Relaxed surfaces of Zr8N9 (P-3m1)

Miller indices refer to the conventional cell with roughly a = 3.3 Å, c = 21.8 Å. A slab's termination, or an adsorbate's site, needn't be the most stable one. Unless it was free, the lattice is the bulk crystal's, which may come from another functional.

A (0001) slab (9 N and 8 Zr atoms), relaxed in r2SCAN:
17
Lattice="3.3197 0 0 -1.6599 2.875 0 0 0 34.9885" pbc="T T F"
N 0 1.917 7.424
Zr 1.66 0.958 8.122
N 0 0 9.8
Zr 0 1.917 10.974
N 1.66 0.958 12.265
Zr 0 0 13.609
N 0 1.917 14.905
Zr 1.66 0.958 16.192
N 0 0 17.494
Zr 0 1.917 18.797
N 1.66 0.958 20.084
Zr 0 0 21.38
N 0 1.917 22.723
Zr 1.66 0.958 24.014
N 0 0 25.188
Zr 0 1.917 26.867
N 1.66 0.958 27.565
